Relaxed surfaces of SrNb2O6 (Fm-3m)

Miller indices refer to the conventional cell with roughly a = 7.9 Å. A slab's termination, or an adsorbate's site, needn't be the most stable one. Unless it was free, the lattice is the bulk crystal's, which may come from another functional.

A (311) slab (20 Nb, 60 O and 10 Sr atoms), relaxed in r2SCAN+rVV10 with the first 28 atoms held:
90
Lattice="9.6743 0 0 3.2248 10.6954 0 0 0 27.3083" pbc="T T F"
Nb 3.225 4.862 11.868
Nb 4.837 10.209 11.868
O 3.225 0.486 12.463
O 4.031 3.16 12.463
O 8.868 3.16 12.463
O 4.837 5.834 12.463
O 5.643 8.508 12.463
O 10.481 8.508 12.463
Nb 4.837 1.458 13.059
Nb 6.45 6.806 13.059
Sr 1.612 2.431 13.654
O 6.45 2.431 13.654
O 2.419 5.105 13.654
O 7.256 5.105 13.654
Sr 3.225 7.778 13.654
O 8.062 7.778 13.654
O 4.031 10.452 13.654
O 8.868 10.452 13.654
Nb 8.062 3.403 14.25
Nb 9.674 8.751 14.25
O 4.031 1.702 14.845
O 8.868 1.702 14.845
O 9.674 4.375 14.845
O 5.643 7.049 14.845
O 10.481 7.049 14.845
O 11.287 9.723 14.845
Nb 0 0 15.44
Nb 1.612 5.348 15.44
O 3.971 4.64 7.233
O 5.468 10.195 7.318
O 9.337 5.995 7.857
O 5.736 2.331 8.431
Nb 5.131 4.129 8.481
Sr 1.868 5.16 8.471
O 7.101 7.768 8.46
Nb 6.697 9.58 8.458
Sr 0.386 0.203 8.826
O 6.656 5.12 8.848
O 8.322 10.464 8.756
O 10.467 2.694 8.904
O 2.368 7.639 8.851
Nb 8.295 6.345 9.237
Nb 6.531 0.935 9.599
O 10.919 10.144 9.573
O 7.954 2.133 9.997
O 4.119 4.422 10.03
O 9.517 7.673 10.044
O 5.79 9.913 10.058
O 8.991 4.747 10.208
Nb 11.405 8.191 10.409
Nb 9.762 3.016 10.567
O 5.665 1.018 11.216
O 0.799 1.14 11.184
O 2.391 6.488 11.222
O 3.3 9.185 11.156
O 1.692 3.793 11.319
O 7.226 6.614 11.278
Sr 6.716 4.11 11.382
Sr 8.091 9.08 11.481
Sr 7.947 6.216 15.821
Sr 6.347 1.291 15.93
O 2.297 3.613 16.015
O 7.297 3.65 16.016
O 3.229 6.262 16.03
O 8.755 8.87 16.102
O 3.953 8.999 16.137
O 1.556 0.902 16.166
Nb 3.187 2.063 16.789
Nb 4.712 7.295 16.842
O 4.777 3.11 17.123
O 8.635 0.171 17.255
O 4.256 0.362 17.308
O 10.412 5.579 17.284
O 5.991 5.816 17.257
O 6.196 8.677 17.731
Nb 7.983 9.259 17.72
Nb 6.266 4.043 18.063
O 2.433 2.161 18.439
O 3.873 7.205 18.415
O 6.938 2.111 18.472
O 8.539 7.477 18.514
Sr 4.546 10.533 18.499
Nb 7.675 0.453 18.836
O 8.068 4.557 18.783
Sr 2.973 4.879 18.832
Nb 9.4 5.84 18.838
O 9.41 9.969 18.92
O 5.248 4.34 19.473
O 9.026 0.299 19.99
O 10.646 5.619 20.09

A (311) slab (20 Nb, 60 O and 10 Sr atoms), relaxed in r2SCAN+rVV10 with the first 28 atoms held:
90
Lattice="5.5855 0 0 0 18.5249 0 0 0 27.3083" pbc="T T F"
Nb 0 1.684 11.868
Nb 2.793 10.947 11.868
O 1.396 2.947 12.463
O 4.189 2.947 12.463
O 0 7.578 12.463
O 1.396 12.21 12.463
O 4.189 12.21 12.463
O 2.793 16.841 12.463
Nb 2.793 4.21 13.059
Nb 0 13.473 13.059
O 0 0.842 13.654
Sr 2.793 0.842 13.654
O 1.396 5.473 13.654
O 4.189 5.473 13.654
Sr 0 10.104 13.654
O 2.793 10.104 13.654
O 1.396 14.736 13.654
O 4.189 14.736 13.654
Nb 0 6.736 14.25
Nb 2.793 15.999 14.25
O 2.793 3.368 14.845
O 1.396 7.999 14.845
O 4.189 7.999 14.845
O 0 12.631 14.845
O 1.396 17.262 14.845
O 4.189 17.262 14.845
Nb 0 0 15.44
Nb 2.793 9.262 15.44
O 5.486 2.34 7.28
O 2.675 11.669 7.307
O 2.755 7.182 7.845
O 4.48 14.087 8.278
Nb 0.088 3.649 8.488
Nb 2.925 12.994 8.46
O 1.694 4.556 8.559
Sr 2.618 9.492 8.57
Sr 5.5 0.357 8.735
O 5.567 9.281 8.85
O 1.521 14.183 8.8
O 4.368 4.903 8.882
O 3.057 18.453 8.88
Nb 2.746 6.136 9.271
Nb 5.512 15.194 9.555
O 0.982 16.73 9.617
O 0.038 2.555 10.032
O 3.861 16.08 10.028
O 1.21 7.01 10.085
O 2.973 12.088 10.079
O 4.054 7.29 10.202
Nb 5.512 8.506 10.472
Nb 2.785 17.774 10.53
O 1.564 9.742 11.063
O 1.398 0.441 11.193
O 4.231 0.366 11.222
O 0.082 14.326 11.171
O 2.8 5.013 11.326
O 4.316 9.848 11.334
Sr 5.493 5.263 11.38
Sr 2.767 14.342 11.54
Sr 2.767 5.867 15.769
Sr 5.493 14.946 15.928
O 4.316 10.361 15.974
O 2.8 15.196 15.982
O 1.398 1.243 16.115
O 4.231 1.318 16.086
O 0.082 5.883 16.137
O 1.564 10.467 16.245
Nb 2.785 2.435 16.778
Nb 5.512 11.703 16.836
O 4.054 12.919 17.106
O 2.973 8.121 17.229
O 1.21 13.199 17.223
O 3.861 4.129 17.28
O 0.038 17.654 17.277
O 0.982 3.479 17.692
Nb 5.512 5.015 17.753
Nb 2.746 14.073 18.038
O 3.057 1.756 18.428
O 4.368 15.306 18.426
O 1.521 6.026 18.508
O 5.567 10.928 18.459
Sr 5.5 1.327 18.573
Sr 2.618 10.717 18.739
O 1.694 15.653 18.749
Nb 2.925 7.215 18.848
Nb 0.088 16.56 18.82
O 4.48 6.122 19.031
O 2.755 13.027 19.463
O 2.675 8.54 20.001
O 5.486 17.869 20.029

A (211) slab (14 Nb, 42 O and 7 Sr atoms), relaxed in r2SCAN+rVV10 with the first 23 atoms held:
63
Lattice="5.5855 0 0 0 13.6816 0 0 0 26.6867" pbc="T T F"
O 0 2.28 11.731
Nb 2.793 5.701 11.731
O 0 9.121 11.731
Sr 2.793 9.121 11.731
Nb 2.793 12.541 11.731
O 1.396 0 12.537
O 4.189 0 12.537
O 1.396 6.841 12.537
O 4.189 6.841 12.537
Nb 0 1.14 13.343
Sr 0 4.561 13.343
O 2.793 4.561 13.343
Nb 0 7.981 13.343
O 2.793 11.401 13.343
O 1.396 2.28 14.15
O 4.189 2.28 14.15
O 1.396 9.121 14.15
O 4.189 9.121 14.15
O 0 0 14.956
Sr 2.793 0 14.956
Nb 2.793 3.42 14.956
O 0 6.841 14.956
Nb 2.793 10.261 14.956
O 2.825 0.932 7.127
O 2.727 7.11 7.238
Sr 2.662 4.93 8.31
O 0.254 4.594 8.541
Nb 2.916 8.174 8.659
O 5.567 11.735 8.749
Nb 2.655 1.384 8.776
O 4.517 9.049 8.949
O 0.883 1.948 9.144
O 3.819 2.821 9.139
O 1.617 9.334 9.297
Nb 0.012 10.428 9.931
Nb 5.543 3.578 10.009
O 2.856 6.869 10.022
O 2.96 13.652 10.013
Sr 5.553 13.616 10.316
O 1.565 4.484 10.833
O 4.077 11.28 10.921
O 4.331 4.69 10.999
O 1.356 11.492 10.98
O 4.331 4.431 15.687
O 1.356 11.311 15.707
O 4.077 11.522 15.765
O 1.565 4.637 15.854
Sr 5.553 9.187 16.371
O 2.856 2.252 16.665
Nb 5.543 5.543 16.678
O 2.96 9.15 16.673
Nb 0.012 12.375 16.756
O 1.617 13.469 17.389
O 3.819 6.3 17.547
O 0.883 7.173 17.543
O 4.517 0.072 17.737
Nb 2.655 7.737 17.91
O 5.567 11.067 17.938
Nb 2.916 0.947 18.028
O 0.254 4.527 18.145
Sr 2.662 4.191 18.376
O 2.727 2.011 19.448
O 2.825 8.189 19.559

A (210) slab (24 Nb, 72 O and 12 Sr atoms), relaxed in r2SCAN+rVV10 with the first 42 atoms held:
108
Lattice="9.6743 0 0 -3.2248 14.4216 0 0 0 25.9977" pbc="T T F"
O 3.225 0.721 11.233
Sr 0 4.326 11.233
O 4.837 4.326 11.233
O 6.45 7.932 11.233
O -1.612 11.537 11.233
Sr 3.225 11.537 11.233
Nb 4.837 0 12.116
O 0.806 1.803 12.116
O 5.643 1.803 12.116
Nb 6.45 3.605 12.116
O 2.419 5.408 12.116
O 7.256 5.408 12.116
Nb -1.612 7.211 12.116
O -0.806 9.014 12.116
O 4.031 9.014 12.116
Nb 0 10.816 12.116
O 0.806 12.619 12.116
O 5.643 12.619 12.116
O 8.062 2.884 12.999
O 0 6.49 12.999
Sr 4.837 6.49 12.999
O 1.612 10.095 12.999
Sr -1.612 13.701 12.999
O 3.225 13.701 12.999
O 4.031 0.361 13.882
O 8.868 0.361 13.882
Nb 0 2.163 13.882
O 0.806 3.966 13.882
O 5.643 3.966 13.882
Nb 1.612 5.769 13.882
O 2.419 7.571 13.882
O 7.256 7.571 13.882
Nb 3.225 9.374 13.882
O -0.806 11.177 13.882
O 4.031 11.177 13.882
Nb 4.837 12.979 13.882
O 1.612 1.442 14.765
Sr 6.45 1.442 14.765
O 3.225 5.048 14.765
Sr 0 8.653 14.765
O 4.837 8.653 14.765
O 6.45 12.258 14.765
O 6.45 3.465 7.177
O 1.545 10.8 7.432
O 2.594 14.27 7.46
Sr 4.364 2.202 7.644
Sr -2.739 14.1 7.821
O 0.262 8.149 8.02
O 8.391 1.381 8.221
O -0.782 4.681 8.221
O 2.183 1.261 8.5
Nb 7.553 3.07 8.507
O 3.854 4.345 8.591
Nb 0.011 6.333 8.688
O 5.856 8.395 8.695
Nb 1.515 9.597 8.655
O -2.352 11.879 8.679
Nb 6.742 0.089 8.934
O 6.085 1.88 9.241
O 4.931 13.166 9.231
O 3.232 9.41 9.348
O 1.576 5.861 9.364
Sr -1.83 9.52 9.479
Nb 3.354 4.889 10.209
O -0.886 6.766 10.212
Nb 4.843 8.476 10.159
O 0.673 10.357 10.156
Nb 1.8 1.407 10.341
O 2.006 3.349 10.305
O 4.024 6.763 10.288
O 5.534 10.541 10.338
Nb 6.413 12.199 10.272
O -2.493 14.226 10.286
O 7.558 3.559 10.382
O 2.468 13.811 10.375
O 4.353 2.425 15.683
Nb 4.694 4.326 15.697
O 0.727 6.029 15.739
O 5.688 6.048 15.684
Nb 6.389 7.967 15.729
O -0.894 13.434 15.674
O 4.053 13.529 15.726
Nb 3.06 0.816 15.824
O 8.683 2.326 15.76
O 7.477 9.56 15.752
O 2.589 9.78 15.8
Nb -1.637 11.672 15.897
Sr 4.949 10.661 16.539
O 1.566 14.328 16.684
O 0.019 11.148 16.888
O 6.543 3.711 17.119
O 7.837 6.877 17.061
O 0.638 8.496 17.143
Nb 0.015 6.754 17.314
O 5.523 8.302 17.329
O 6.946 11.781 17.292
Nb 3.107 13.669 17.278
O 2.424 1.458 17.361
O 3.972 4.67 17.389
Nb 1.574 10.269 17.445
Nb 7.913 2.524 17.453
Sr 1.7 3.762 17.492
O 2.992 11.867 17.724
O 7.22 0.779 18.052
Sr 5.802 6.022 18.183
O -0.527 3.217 18.5
O 0.671 5.769 18.632
O 1.832 9.878 19.108

A (100) slab (12 Nb, 36 O and 6 Sr atoms), relaxed in r2SCAN+rVV10 with the first 24 atoms held:
54
Lattice="5.5855 0 0 0 11.1709 0 0 0 27.2486" pbc="T T F"
O 2.793 0 11.65
O 0 2.793 11.65
Sr 2.793 2.793 11.65
O 2.793 5.585 11.65
O 0 8.378 11.65
Sr 2.793 8.378 11.65
Nb 2.793 0 13.624
O 1.396 1.396 13.624
O 4.189 1.396 13.624
Nb 0 2.793 13.624
O 1.396 4.189 13.624
O 4.189 4.189 13.624
Nb 2.793 5.585 13.624
O 1.396 6.982 13.624
O 4.189 6.982 13.624
Nb 0 8.378 13.624
O 1.396 9.775 13.624
O 4.189 9.775 13.624
Sr 0 0 15.599
O 2.793 0 15.599
O 0 2.793 15.599
Sr 0 5.585 15.599
O 2.793 5.585 15.599
O 0 8.378 15.599
O 2.793 11.139 7.696
O 0 8.592 7.753
Sr 0 10.963 7.831
O 1.341 1.497 9.487
O 4.245 1.497 9.487
O 1.428 4.181 9.532
O 4.158 4.181 9.532
Nb 0 8.228 9.502
Nb 2.793 11.034 9.507
O 1.482 6.958 9.602
O 4.104 6.958 9.602
O 1.376 9.795 9.709
O 4.21 9.795 9.709
Nb 0 2.797 9.787
Nb 2.793 5.558 9.798
Nb 2.793 0.002 17.452
Nb 0 2.763 17.462
O 1.422 6.994 17.541
O 4.163 6.994 17.541
O 1.364 1.4 17.722
O 4.222 1.4 17.722
O 1.311 4.17 17.653
O 4.274 4.17 17.653
Nb 0 8.24 17.714
Nb 2.793 5.44 17.78
O 1.451 9.879 17.753
O 4.134 9.879 17.753
Sr 2.793 8.19 19.408
O 2.793 5.8 19.523
O 0 8.357 19.53

A (100) slab (12 Nb, 36 O and 6 Sr atoms), relaxed in r2SCAN+rVV10 with the first 24 atoms held:
54
Lattice="7.899 0 0 0 7.899 0 0 0 27.2486" pbc="T T F"
Sr 3.95 0 11.65
O 1.975 1.975 11.65
O 5.924 1.975 11.65
Sr 0 3.95 11.65
O 1.975 5.924 11.65
O 5.924 5.924 11.65
O 1.975 0 13.624
O 5.924 0 13.624
O 0 1.975 13.624
Nb 1.975 1.975 13.624
O 3.95 1.975 13.624
Nb 5.924 1.975 13.624
O 1.975 3.95 13.624
O 5.924 3.95 13.624
O 0 5.924 13.624
Nb 1.975 5.924 13.624
O 3.95 5.924 13.624
Nb 5.924 5.924 13.624
Sr 0 0 15.599
O 1.975 1.975 15.599
O 5.924 1.975 15.599
Sr 3.95 3.95 15.599
O 1.975 5.924 15.599
O 5.924 5.924 15.599
O 6.126 1.773 7.673
O 1.773 6.126 7.673
Sr 0 0 7.959
Nb 5.848 2.051 9.401
Nb 2.051 5.848 9.401
O 1.968 0.079 9.546
O 0.079 1.968 9.546
O 7.82 5.931 9.546
O 5.931 7.82 9.546
O 3.916 1.912 9.568
O 1.913 3.916 9.569
O 5.986 3.983 9.569
O 3.983 5.987 9.568
Nb 1.984 1.984 9.818
Nb 5.915 5.915 9.818
Nb 1.984 1.965 17.431
Nb 5.915 5.934 17.431
O 1.913 0.033 17.68
O 0.079 1.982 17.703
O 3.916 2.037 17.68
O 1.968 3.871 17.702
O 5.931 4.028 17.702
O 3.983 5.862 17.68
O 7.82 5.917 17.703
O 5.986 7.866 17.68
Nb 5.848 1.898 17.847
Nb 2.051 6.001 17.847
Sr 0 3.95 19.289
O 6.126 2.176 19.575
O 1.773 5.723 19.575

A (111) slab (12 Nb, 36 O and 6 Sr atoms), relaxed in r2SCAN+rVV10 with the first 24 atoms held:
54
Lattice="5.5855 0 0 0 9.6743 0 0 0 29.0816" pbc="T T F"
O 0 1.612 12.261
O 1.396 4.031 12.261
O 4.189 4.031 12.261
O 2.793 6.45 12.261
O 1.396 8.868 12.261
O 4.189 8.868 12.261
Nb 0 0 13.401
Nb 2.793 4.837 13.401
O 1.396 0.806 14.541
O 4.189 0.806 14.541
Sr 0 3.225 14.541
O 2.793 3.225 14.541
O 1.396 5.643 14.541
O 4.189 5.643 14.541
O 0 8.062 14.541
Sr 2.793 8.062 14.541
Nb 2.793 1.612 15.681
Nb 0 6.45 15.681
O 2.793 0 16.821
O 1.396 2.419 16.821
O 4.189 2.419 16.821
O 0 4.837 16.821
O 1.396 7.256 16.821
O 4.189 7.256 16.821
O 2.801 1.716 7.419
O 0.059 8.049 7.95
O 1.6 5.555 8.007
Nb 0.274 6.48 8.757
Nb 2.88 1.611 9.122
O 4.595 2.049 9.809
O 2.573 9.534 9.799
O 5.239 4.679 9.867
O 1.628 2.743 9.962
Sr 2.806 4.992 10.031
O 4.054 7.21 9.953
Sr 0.038 9.399 10.009
O 1.284 7.113 10.232
Nb 0.012 3.278 11.093
Nb 2.848 8.008 11.129
Nb 0.012 3.171 17.988
Nb 2.848 8.116 17.953
O 1.284 9.011 18.85
Sr 2.806 1.458 19.05
O 1.628 3.706 19.119
Sr 0.038 6.725 19.073
O 4.054 8.914 19.128
O 5.239 1.77 19.214
O 4.595 4.4 19.273
O 2.573 6.59 19.283
Nb 2.88 4.839 19.959
Nb 0.274 9.643 20.324
O 1.6 0.894 21.074
O 0.059 8.075 21.132
O 2.801 4.734 21.663

A (311) slab (32 Nb, 96 O and 16 Sr atoms), relaxed in r2SCAN+rVV10 with the first 46 atoms held:
144
Lattice="5.5855 0 0 0 18.5249 0 0 0 34.4532" pbc="T T F"
Nb 0 6.736 14.25
Nb 2.793 15.999 14.25
O 2.793 3.368 14.845
O 1.396 7.999 14.845
O 4.189 7.999 14.845
O 0 12.631 14.845
O 1.396 17.262 14.845
O 4.189 17.262 14.845
Nb 0 0 15.44
Nb 2.793 9.262 15.44
O 1.396 1.263 16.036
O 4.189 1.263 16.036
O 0 5.894 16.036
Sr 2.793 5.894 16.036
O 1.396 10.526 16.036
O 4.189 10.526 16.036
Sr 0 15.157 16.036
O 2.793 15.157 16.036
Nb 2.793 2.526 16.631
Nb 0 11.789 16.631
O 1.396 3.789 17.227
O 4.189 3.789 17.227
O 2.793 8.42 17.227
O 1.396 13.052 17.227
O 4.189 13.052 17.227
O 0 17.683 17.227
Nb 0 5.052 17.822
Nb 2.793 14.315 17.822
Sr 0 1.684 18.417
O 2.793 1.684 18.417
O 1.396 6.315 18.417
O 4.189 6.315 18.417
O 0 10.947 18.417
Sr 2.793 10.947 18.417
O 1.396 15.578 18.417
O 4.189 15.578 18.417
Nb 2.793 7.578 19.013
Nb 0 16.841 19.013
O 0 4.21 19.608
O 1.396 8.841 19.608
O 4.189 8.841 19.608
O 2.793 13.473 19.608
O 1.396 18.104 19.608
O 4.189 18.104 19.608
Nb 2.793 0.842 20.204
Nb 0 10.104 20.204
O 5.464 2.348 7.308
O 2.621 11.735 7.254
O 2.794 7.262 7.852
O 4.542 14.038 8.324
Nb 0.093 3.663 8.492
O 1.688 4.626 8.453
Sr 2.475 9.584 8.481
Nb 2.969 12.969 8.489
Sr 5.521 0.357 8.799
O 3.052 18.429 8.834
O 4.357 4.925 8.88
O 5.498 9.258 8.87
O 1.595 14.12 8.969
Nb 2.74 6.145 9.215
O 0.978 16.704 9.549
Nb 5.512 15.187 9.617
O 3.053 11.91 10.021
O 3.863 16.062 10.046
O 0.096 2.637 10.059
O 1.204 6.984 10.083
O 4.053 7.228 10.291
Nb 5.492 8.458 10.478
Nb 2.796 17.796 10.495
O 1.63 9.651 11.006
O 1.371 0.404 11.119
O 4.218 0.337 11.202
O 2.713 4.937 11.254
O 0.1 14.376 11.26
Sr 5.466 5.258 11.366
O 4.416 9.845 11.428
Sr 2.745 14.305 11.551
Nb 2.807 10.842 11.838
Nb 0.016 1.704 11.941
O 4.213 2.882 12.427
O 1.367 12.153 12.367
O 1.448 2.792 12.506
O 0.065 7.62 12.549
O 4.143 12.319 12.47
O 2.71 16.746 12.452
Nb 2.757 4.271 12.985
Nb 5.568 13.395 13.114
O 5.58 0.771 13.613
O 4.175 5.462 13.616
Sr 0.018 9.992 13.646
O 2.75 10.107 13.616
Sr 2.804 0.83 13.664
O 1.351 5.406 13.653
O 1.447 14.645 13.702
O 4.275 14.762 13.674
O 1.382 2.116 20.837
O 4.143 2.173 20.8
Sr 0.012 6.749 20.79
O 2.787 6.807 20.841
O 1.482 11.341 20.779
O 4.24 11.458 20.752
O 5.543 15.996 20.837
Sr 2.81 16.111 20.807
Nb 2.775 12.708 21.339
Nb 5.55 3.308 21.468
O 4.241 4.787 21.948
O 2.858 18.484 21.904
O 1.421 4.697 22.027
O 5.503 9.357 22.001
O 1.35 13.784 21.983
O 4.159 13.95 22.086
Nb 2.809 5.875 22.513
Nb 0.014 15.261 22.615
Sr 5.538 11.798 22.903
O 1.623 16.258 23.025
Sr 2.673 2.32 23.088
O 5.505 2.641 23.199
O 2.893 11.727 23.193
O 1.426 7.242 23.251
O 4.164 7.175 23.334
O 4.423 16.453 23.447
Nb 0.003 8.308 23.959
Nb 2.7 17.646 23.975
O 1.26 0.35 24.162
O 3.996 0.595 24.371
O 2.889 4.942 24.394
O 1.07 10.041 24.408
O 0.26 14.193 24.432
Nb 2.719 10.916 24.836
O 3.771 9.399 24.905
Nb 5.532 1.433 25.239
O 4.387 11.983 25.484
O 1.564 2.654 25.573
O 0.26 7.674 25.62
O 2.705 16.846 25.583
Sr 2.729 7.221 25.654
O 4.481 2.953 26.001
Nb 2.886 3.916 25.961
Nb 0.176 13.134 25.965
Sr 5.268 16.519 25.972
O 1.749 12.065 26.13
O 0.002 0.316 26.601
O 2.671 5.231 27.145
O 5.414 14.368 27.199
